Relaxed structures from a DFT study of the etch step CHF3(g) → CHF2 (on 1 Mg and 1 O) + F (on 1 Mg) (CHF3 breaking its C-F bond) on bare MgO(100)

They can include metastable forms, forms that only their symmetry keeps from distorting, and reference structures, such as a clean host or a free molecule. Many lattices were held, and may come from another functional. Learned potentials proposed many of the starting structures, and made any amorphous part.

A slab (1 C, 3 F, 1 H, 48 Mg and 48 O atoms), relaxed in r2SCAN+rVV10 with the first 32 atoms held:
101
Lattice="11.8655 0 0 0 11.8655 0 0 0 22.5" pbc="T T F"
O 1.464 1.476 6
O 4.431 1.476 6
O 7.397 1.476 6
O 10.364 1.476 6
Mg 2.948 2.96 6.04
Mg 5.915 2.96 6.04
Mg 8.881 2.96 6.04
Mg 11.847 2.96 6.04
O 1.464 4.442 6
O 4.431 4.442 6
O 7.397 4.442 6
O 10.364 4.442 6
Mg 2.948 5.926 6.04
Mg 5.915 5.926 6.04
Mg 8.881 5.926 6.04
Mg 11.847 5.926 6.04
O 1.464 7.408 6
O 4.431 7.408 6
O 7.397 7.408 6
O 10.364 7.408 6
Mg 2.948 8.892 6.04
Mg 5.915 8.892 6.04
Mg 8.881 8.892 6.04
Mg 11.847 8.892 6.04
O 1.464 10.375 6
O 4.431 10.375 6
O 7.397 10.375 6
O 10.364 10.375 6
Mg 2.948 11.859 6.04
Mg 5.915 11.859 6.04
Mg 8.881 11.859 6.04
Mg 11.847 11.859 6.04
Mg 1.465 1.472 8.12
Mg 4.431 1.472 8.116
Mg 7.398 1.476 8.115
Mg 10.364 1.472 8.116
O 2.947 2.96 8.113
O 5.914 2.96 8.114
O 8.881 2.96 8.115
O 11.848 2.959 8.114
Mg 1.464 4.443 8.111
Mg 4.433 4.445 8.112
Mg 7.397 4.442 8.115
Mg 10.362 4.445 8.112
O 2.947 5.924 8.114
O 5.915 5.925 8.114
O 8.88 5.925 8.114
O 11.847 5.924 8.114
Mg 1.465 7.411 8.113
Mg 4.431 7.409 8.114
Mg 7.397 7.411 8.114
Mg 10.363 7.409 8.114
O 2.95 8.889 8.111
O 5.915 8.891 8.114
O 8.88 8.892 8.114
O 11.844 8.889 8.111
Mg 1.465 10.376 8.118
Mg 4.43 10.376 8.116
Mg 7.397 10.374 8.115
Mg 10.365 10.376 8.116
O 2.948 11.861 8.12
O 5.915 11.859 8.115
O 8.88 11.859 8.115
O 11.847 11.861 8.12
O 4.432 1.48 10.231
O 7.397 1.476 10.231
O 10.364 1.479 10.232
Mg 2.955 2.965 10.169
Mg 5.917 2.959 10.187
Mg 8.878 2.959 10.188
Mg 11.84 2.965 10.172
O 1.465 4.441 10.235
O 4.431 4.443 10.229
O 7.397 4.443 10.231
O 10.363 4.443 10.229
Mg 2.949 5.929 10.187
Mg 5.913 5.927 10.187
Mg 8.881 5.927 10.188
Mg 11.845 5.928 10.187
O 1.464 7.405 10.229
O 4.431 7.408 10.229
O 7.397 7.408 10.23
O 10.364 7.408 10.229
Mg 2.945 8.892 10.184
Mg 5.915 8.893 10.188
Mg 8.88 8.892 10.188
Mg 11.849 8.892 10.184
O 1.464 10.366 10.206
O 4.435 10.372 10.228
O 7.398 10.376 10.23
O 10.361 10.372 10.23
Mg 2.956 11.847 10.213
Mg 11.841 11.848 10.212
Mg 5.914 11.857 10.189
Mg 8.881 11.858 10.189
O 1.466 1.487 10.253
F 2.605 11.816 12.628
H 1.535 1.647 12.698
F 0.419 11.846 12.679
C 1.53 0.631 13.09
F 1.562 0.584 14.419

A slab (1 C, 3 F, 1 H, 48 Mg and 48 O atoms), relaxed in r2SCAN+rVV10 with the first 32 atoms held:
101
Lattice="11.8655 0 0 0 11.8655 0 0 0 22.5" pbc="T T F"
O 1.464 1.476 6
O 4.431 1.476 6
O 7.397 1.476 6
O 10.364 1.476 6
Mg 2.948 2.96 6.04
Mg 5.915 2.96 6.04
Mg 8.881 2.96 6.04
Mg 11.847 2.96 6.04
O 1.464 4.442 6
O 4.431 4.442 6
O 7.397 4.442 6
O 10.364 4.442 6
Mg 2.948 5.926 6.04
Mg 5.915 5.926 6.04
Mg 8.881 5.926 6.04
Mg 11.847 5.926 6.04
O 1.464 7.408 6
O 4.431 7.408 6
O 7.397 7.408 6
O 10.364 7.408 6
Mg 2.948 8.892 6.04
Mg 5.915 8.892 6.04
Mg 8.881 8.892 6.04
Mg 11.847 8.892 6.04
O 1.464 10.375 6
O 4.431 10.375 6
O 7.397 10.375 6
O 10.364 10.375 6
Mg 2.948 11.859 6.04
Mg 5.915 11.859 6.04
Mg 8.881 11.859 6.04
Mg 11.847 11.859 6.04
Mg 1.446 1.45 8.011
O 0.007 0.02 8.125
Mg 4.432 1.465 8.131
Mg 7.406 1.472 8.111
O 2.924 2.937 8.133
O 5.906 2.961 8.113
O 8.885 2.962 8.113
Mg 1.456 4.448 8.125
Mg 7.404 4.443 8.114
Mg 10.355 4.447 8.115
Mg 4.452 4.464 8.096
O 2.949 5.917 8.113
O 5.917 5.927 8.107
O 8.88 5.922 8.109
O 11.849 5.915 8.113
Mg 1.46 7.42 8.111
Mg 4.433 7.415 8.113
Mg 7.401 7.413 8.107
Mg 10.361 7.416 8.115
O 2.953 8.894 8.111
O 5.912 8.89 8.109
O 8.869 8.88 8.097
O 11.849 8.886 8.11
Mg 4.433 10.368 8.118
Mg 7.404 10.371 8.115
Mg 10.372 10.383 8.125
O 5.904 11.86 8.114
O 8.874 11.862 8.111
O 2.926 0.025 8.167
Mg 10.379 1.449 8.156
O 0.018 2.935 8.163
Mg 1.439 10.391 8.157
Mg 3.05 3.074 10.137
O 4.408 1.49 10.233
O 7.389 1.475 10.221
O 10.365 1.496 10.219
Mg 5.94 2.96 10.187
Mg 8.868 2.95 10.194
Mg 11.749 3.025 10.245
O 1.475 4.431 10.236
O 7.398 4.442 10.222
O 4.457 4.469 10.216
O 10.35 4.462 10.228
Mg 5.926 5.938 10.185
Mg 8.88 5.932 10.19
Mg 11.842 5.947 10.19
Mg 2.95 5.955 10.187
O 1.465 7.401 10.22
O 4.431 7.408 10.221
O 7.395 7.405 10.22
O 10.363 7.396 10.219
Mg 2.939 8.877 10.191
Mg 5.922 8.89 10.19
Mg 8.874 8.886 10.183
Mg 11.835 8.893 10.212
O 10.302 10.316 10.152
O 1.483 10.371 10.208
O 4.455 10.355 10.229
O 7.385 10.374 10.218
Mg 8.879 11.844 10.209
Mg 5.932 11.852 10.19
Mg 3.015 11.741 10.284
Mg 11.687 11.698 10.609
O 1.535 1.612 10.729
C 1.901 1.725 12.021
H 2.703 2.459 12.237
F 2.434 0.508 12.437
F 11.608 11.555 12.42
F 0.868 2.059 12.817

A slab (1 C, 3 F, 1 H, 48 Mg and 48 O atoms), relaxed in r2SCAN+rVV10 with the first 32 atoms held:
101
Lattice="11.8655 0 0 0 11.8655 0 0 0 22.5" pbc="T T F"
O 1.464 1.476 6
O 4.431 1.476 6
O 7.397 1.476 6
O 10.364 1.476 6
Mg 2.948 2.96 6.04
Mg 5.915 2.96 6.04
Mg 8.881 2.96 6.04
Mg 11.847 2.96 6.04
O 1.464 4.442 6
O 4.431 4.442 6
O 7.397 4.442 6
O 10.364 4.442 6
Mg 2.948 5.926 6.04
Mg 5.915 5.926 6.04
Mg 8.881 5.926 6.04
Mg 11.847 5.926 6.04
O 1.464 7.408 6
O 4.431 7.408 6
O 7.397 7.408 6
O 10.364 7.408 6
Mg 2.948 8.892 6.04
Mg 5.915 8.892 6.04
Mg 8.881 8.892 6.04
Mg 11.847 8.892 6.04
O 1.464 10.375 6
O 4.431 10.375 6
O 7.397 10.375 6
O 10.364 10.375 6
Mg 2.948 11.859 6.04
Mg 5.915 11.859 6.04
Mg 8.881 11.859 6.04
Mg 11.847 11.859 6.04
Mg 1.465 1.472 8.12
Mg 4.431 1.472 8.116
Mg 7.398 1.476 8.114
Mg 10.364 1.472 8.116
O 2.947 2.96 8.113
O 5.913 2.959 8.114
O 8.881 2.96 8.114
O 11.848 2.959 8.113
Mg 1.464 4.443 8.111
Mg 4.433 4.445 8.112
Mg 7.397 4.442 8.114
Mg 10.362 4.445 8.112
O 2.947 5.924 8.114
O 5.915 5.925 8.114
O 8.88 5.925 8.114
O 11.847 5.924 8.114
Mg 1.465 7.411 8.113
Mg 4.431 7.409 8.114
Mg 7.397 7.411 8.114
Mg 10.363 7.409 8.114
O 2.95 8.889 8.111
O 5.914 8.892 8.114
O 8.88 8.892 8.114
O 11.844 8.889 8.111
Mg 1.465 10.376 8.118
Mg 4.43 10.377 8.117
Mg 7.397 10.374 8.115
Mg 10.365 10.377 8.116
O 2.948 11.861 8.121
O 5.915 11.859 8.115
O 8.88 11.859 8.115
O 11.847 11.861 8.12
O 4.431 1.48 10.232
O 7.397 1.476 10.23
O 10.363 1.48 10.232
Mg 2.955 2.965 10.171
Mg 5.916 2.959 10.187
Mg 8.878 2.959 10.187
Mg 11.84 2.965 10.171
O 1.464 4.441 10.235
O 4.431 4.443 10.229
O 7.397 4.443 10.23
O 10.363 4.443 10.229
Mg 2.949 5.929 10.187
Mg 5.913 5.927 10.187
Mg 8.881 5.927 10.187
Mg 11.845 5.928 10.187
O 1.464 7.405 10.229
O 4.431 7.408 10.229
O 7.397 7.408 10.23
O 10.364 7.408 10.229
Mg 2.945 8.893 10.184
Mg 5.915 8.893 10.188
Mg 8.88 8.892 10.188
Mg 11.849 8.893 10.184
O 1.464 10.366 10.208
O 4.434 10.372 10.229
O 7.397 10.376 10.23
O 10.36 10.372 10.229
Mg 2.954 11.848 10.215
Mg 11.84 11.847 10.214
Mg 5.914 11.857 10.189
Mg 8.881 11.858 10.189
O 1.464 1.487 10.254
H 1.452 1.652 12.718
F 0.358 11.836 12.664
F 2.546 11.837 12.66
C 1.453 0.633 13.102
F 1.456 0.577 14.432

A slab (1 C, 3 F, 1 H, 48 Mg and 48 O atoms), relaxed in r2SCAN+rVV10 with the first 32 atoms held:
101
Lattice="11.8655 0 0 0 11.8655 0 0 0 22.5" pbc="T T F"
O 1.464 1.476 6
O 4.431 1.476 6
O 7.397 1.476 6
O 10.364 1.476 6
Mg 2.948 2.96 6.04
Mg 5.915 2.96 6.04
Mg 8.881 2.96 6.04
Mg 11.847 2.96 6.04
O 1.464 4.442 6
O 4.431 4.442 6
O 7.397 4.442 6
O 10.364 4.442 6
Mg 2.948 5.926 6.04
Mg 5.915 5.926 6.04
Mg 8.881 5.926 6.04
Mg 11.847 5.926 6.04
O 1.464 7.408 6
O 4.431 7.408 6
O 7.397 7.408 6
O 10.364 7.408 6
Mg 2.948 8.892 6.04
Mg 5.915 8.892 6.04
Mg 8.881 8.892 6.04
Mg 11.847 8.892 6.04
O 1.464 10.375 6
O 4.431 10.375 6
O 7.397 10.375 6
O 10.364 10.375 6
Mg 2.948 11.859 6.04
Mg 5.915 11.859 6.04
Mg 8.881 11.859 6.04
Mg 11.847 11.859 6.04
Mg 1.461 1.474 8.119
Mg 4.433 1.475 8.113
Mg 7.398 1.477 8.114
Mg 10.364 1.472 8.118
O 2.946 2.957 8.116
O 5.913 2.959 8.114
O 8.88 2.96 8.113
O 11.85 2.958 8.116
Mg 1.464 4.443 8.113
Mg 4.432 4.445 8.114
Mg 7.398 4.442 8.115
Mg 10.362 4.445 8.113
O 2.948 5.924 8.114
O 5.914 5.925 8.114
O 8.88 5.925 8.114
O 11.847 5.925 8.114
Mg 1.465 7.411 8.114
Mg 4.431 7.408 8.115
Mg 7.398 7.41 8.114
Mg 10.363 7.409 8.114
O 2.949 8.892 8.114
O 5.914 8.891 8.114
O 8.879 8.89 8.112
O 11.847 8.891 8.114
Mg 1.461 10.374 8.118
Mg 4.433 10.373 8.113
Mg 7.398 10.374 8.114
Mg 10.364 10.376 8.117
O 2.947 11.861 8.115
O 5.913 11.858 8.114
O 8.879 11.858 8.113
O 11.85 11.861 8.124
O 4.429 1.476 10.232
O 7.396 1.475 10.228
O 10.361 1.482 10.224
Mg 2.953 2.966 10.181
Mg 5.917 2.959 10.188
Mg 8.879 2.958 10.188
Mg 11.838 2.967 10.179
O 1.464 4.441 10.231
O 4.431 4.442 10.23
O 7.397 4.442 10.229
O 10.363 4.444 10.227
Mg 2.948 5.928 10.188
Mg 5.914 5.926 10.188
Mg 8.881 5.926 10.188
Mg 11.845 5.928 10.188
O 1.464 7.407 10.229
O 4.431 7.409 10.23
O 7.397 7.408 10.229
O 10.364 7.407 10.228
Mg 2.946 8.891 10.189
Mg 5.916 8.892 10.188
Mg 8.88 8.892 10.187
Mg 11.847 8.891 10.189
O 1.472 10.373 10.225
O 4.433 10.374 10.227
O 7.396 10.375 10.228
O 10.356 10.368 10.219
Mg 2.958 11.848 10.174
Mg 11.832 11.844 10.227
Mg 5.916 11.857 10.188
Mg 8.881 11.858 10.188
O 1.47 1.479 10.27
H 1.394 1.259 12.541
F 11.784 11.772 12.558
C 0.756 0.729 13.255
F 11.858 1.567 13.961
F 1.451 11.832 14.099
